Relaxed crystal structures

SrTi(PO4)2 (C2/c), relaxed in r2SCAN:
{"group": "C2/c", "cell": {"a": 16.503, "b": 5.185, "c": 8.155, "beta": 116.66}, "sites": [["Sr", "4e", 0, 0.6837, 0.25], ["Ti", "4c", 0.25, 0.25, 0], ["P", "8f", 0.1422, 0.2375, 0.2559], ["O", "8f", 0.0482, 0.2826, 0.1037], ["O", "8f", 0.1455, 0.0227, 0.8525], ["O", "8f", 0.1654, 0.4591, 0.3986], ["O", "8f", 0.2164, 0.2307, 0.1916]]}

SrHgTi2O6 (R3), relaxed in r2SCAN:
{"group": "R3", "cell": {"a": 5.466, "c": 13.592}, "sites": [["Sr", "3a", 0, 0, 0.254], ["Hg", "3a", 0, 0, 0.7543], ["Ti", "3a", 0, 0, 0.0039], ["Ti", "3a", 0, 0, 0.5079], ["O", "9b", 0.4565, 0.0005, 0.2473], ["O", "9b", 0.5767, -0.002, 0.7474]]}

SrHgTi2O6 (P42/nmc), relaxed in r2SCAN:
{"group": "P4_2/nmc", "origin": 2, "cell": {"a": 7.7, "c": 7.832}, "sites": [["Sr", "4d", 0.25, 0.25, 0.2334], ["Hg", "2a", 0.75, 0.25, 0.75], ["Hg", "2b", 0.75, 0.25, 0.25], ["Ti", "8e", 0, 0, 0], ["O", "8g", 0.25, 0.0392, 0.9757], ["O", "8g", 0.25, 0.5311, 0.5443], ["O", "8f", 0.4637, 0.5363, 0.25]]}

Sr5Hg7Ti12O36 (Immm), relaxed in r2SCAN:
{"group": "Immm", "cell": {"a": 7.706, "b": 7.703, "c": 23.385}, "sites": [["Sr", "2a", 0, 0, 0], ["Sr", "4i", 0, 0, 0.1719], ["Sr", "4i", 0, 0, 0.3394], ["Hg", "2b", 0, 0.5, 0.5], ["Hg", "2c", 0.5, 0.5, 0], ["Hg", "2d", 0.5, 0, 0.5], ["Hg", "4j", 0.5, 0, 0.1675], ["Hg", "4j", 0.5, 0, 0.334], ["Ti", "16o", 0.2507, 0.2471, 0.0825], ["Ti", "8k", 0.25, 0.25, 0.25], ["O", "8n", 0.2861, 0.2097, 0], ["O", "16o", 0.2143, 0.2879, 0.1662], ["O", "8l", 0, 0.2806, 0.0684], ["O", "8l", 0, 0.2846, 0.4012], ["O", "8m", 0.2094, 0, 0.0909], ["O", "8m", 0.206, 0, 0.4275], ["O", "8l", 0, 0.2116, 0.258], ["O", "8m", 0.2795, 0, 0.2352]]}

Sr5Hg7Ti12O36 (P-1), relaxed in r2SCAN:
{"group": "P-1", "cell": {"a": 10.903, "b": 10.942, "c": 6.737, "alpha": 90.34, "beta": 90.24, "gamma": 119.95}, "sites": [["Sr", "1a", 0, 0, 0], ["Sr", "2i", 0.668, 0.3346, 0.6624], ["Sr", "1d", 0.5, 0, 0], ["Sr", "1e", 0.5, 0.5, 0], ["Hg", "1c", 0, 0.5, 0], ["Hg", "2i", 0.6635, 0.8334, 0.668], ["Hg", "2i", 0.1657, 0.8327, 0.663], ["Hg", "2i", 0.1696, 0.3364, 0.674], ["Ti", "1b", 0, 0, 0.5], ["Ti", "1f", 0.5, 0, 0.5], ["Ti", "1g", 0, 0.5, 0.5], ["Ti", "1h", 0.5, 0.5, 0.5], ["Ti", "2i", 0.6695, 0.3339, 0.1589], ["Ti", "2i", 0.167, 0.3319, 0.174], ["Ti", "2i", 0.6654, 0.8334, 0.1729], ["Ti", "2i", 0.165, 0.8333, 0.1617], ["O", "2i", 0.0647, 0.6278, 0.2694], ["O", "2i", 0.231, 0.5022, 0.0101], ["O", "2i", 0.3536, 0.4293, 0.301], ["O", "2i", 0.4972, 0.7309, 0.0095], ["O", "2i", 0.573, 0.9266, 0.3024], ["O", "2i", 0.2723, 0.7705, 0.0031], ["O", "2i", 0.7434, 0.9872, 0.9565], ["O", "2i", 0.5858, 0.6875, 0.3697], ["O", "2i", 0.8718, 0.8415, 0.6728], ["O", "2i", 0.4591, 0.8353, 0.6696], ["O", "2i", 0.016, 0.7667, 0.9483], ["O", "2i", 0.3083, 0.8905, 0.3707], ["O", "2i", 0.1579, 0.0353, 0.6767], ["O", "2i", 0.1749, 0.6307, 0.648], ["O", "2i", 0.2417, 0.2571, 0.9564], ["O", "2i", 0.0998, 0.4071, 0.3853], ["O", "2i", 0.9628, 0.1267, 0.6725], ["O", "2i", 0.3805, 0.5478, 0.6699]]}

Sr5Hg7Ti12O36 (Immm), relaxed in r2SCAN:
{"group": "Immm", "cell": {"a": 7.802, "b": 7.741, "c": 23.014}, "sites": [["Sr", "2a", 0, 0, 0], ["Sr", "4i", 0, 0, 0.334], ["Sr", "4j", 0.5, 0, 0.3348], ["Hg", "2b", 0, 0.5, 0.5], ["Hg", "2c", 0.5, 0.5, 0], ["Hg", "2d", 0.5, 0, 0.5], ["Hg", "4i", 0, 0, 0.1676], ["Hg", "4j", 0.5, 0, 0.1674], ["Ti", "16o", 0.252, 0.2469, 0.0837], ["Ti", "8k", 0.25, 0.25, 0.25], ["O", "8n", 0.2781, 0.2046, 0], ["O", "16o", 0.2338, 0.2847, 0.1665], ["O", "8l", 0, 0.2903, 0.0725], ["O", "8l", 0, 0.2903, 0.4047], ["O", "8m", 0.1998, 0, 0.0938], ["O", "8m", 0.2054, 0, 0.4266], ["O", "8l", 0, 0.2946, 0.2585], ["O", "8m", 0.202, 0, 0.2414]]}

Sr5Hg7Ti12O36 (Imm2), relaxed in r2SCAN:
{"group": "Imm2", "cell": {"a": 7.687, "b": 7.681, "c": 23.673}, "sites": [["Sr", "2a", 0, 0, 0.003], ["Sr", "2a", 0, 0, 0.1747], ["Sr", "2a", 0, 0, 0.8308], ["Sr", "2a", 0, 0, 0.3422], ["Sr", "2a", 0, 0, 0.6632], ["Hg", "2a", 0, 0, 0.5025], ["Hg", "2b", 0, 0.5, 0.5101], ["Hg", "2b", 0, 0.5, 0.0006], ["Hg", "2b", 0, 0.5, 0.6684], ["Hg", "2b", 0, 0.5, 0.3336], ["Hg", "2b", 0, 0.5, 0.8436], ["Hg", "2b", 0, 0.5, 0.1752], ["Ti", "8e", 0.2458, 0.2504, 0.088], ["Ti", "8e", 0.2555, 0.2437, 0.9233], ["Ti", "8e", 0.2532, 0.2452, 0.2558], ["O", "8e", 0.2864, 0.2091, 0.0001], ["O", "8e", 0.2126, 0.2877, 0.1654], ["O", "8e", 0.2149, 0.2893, 0.8333], ["O", "4d", 0, 0.2822, 0.0679], ["O", "4d", 0, 0.2821, 0.9314], ["O", "4d", 0, 0.2851, 0.4016], ["O", "4d", 0, 0.2864, 0.5991], ["O", "4d", 0, 0.2098, 0.2588], ["O", "4d", 0, 0.2107, 0.7431], ["O", "4c", 0.2067, 0, 0.0916], ["O", "4c", 0.2095, 0, 0.91], ["O", "4c", 0.2054, 0, 0.4284], ["O", "4c", 0.2043, 0, 0.5736], ["O", "4c", 0.281, 0, 0.2351], ["O", "4c", 0.281, 0, 0.765]]}

SrCaTi2O6 (Pmn21), no spin, relaxed in r2SCAN:
{"group": "Pmn2_1", "cell": {"a": 7.717, "b": 5.48, "c": 5.475}, "sites": [["Sr", "2a", 0, 0.2381, 0], ["Ca", "2a", 0, 0.7166, 0.4897], ["Ti", "4b", 0.2491, 0.2463, 0.4921], ["O", "2a", 0, 0.2632, 0.5508], ["O", "2a", 0, 0.7571, 0.9344], ["O", "4b", 0.2151, 0.9689, 0.2869], ["O", "4b", 0.2231, 0.481, 0.2377]]}
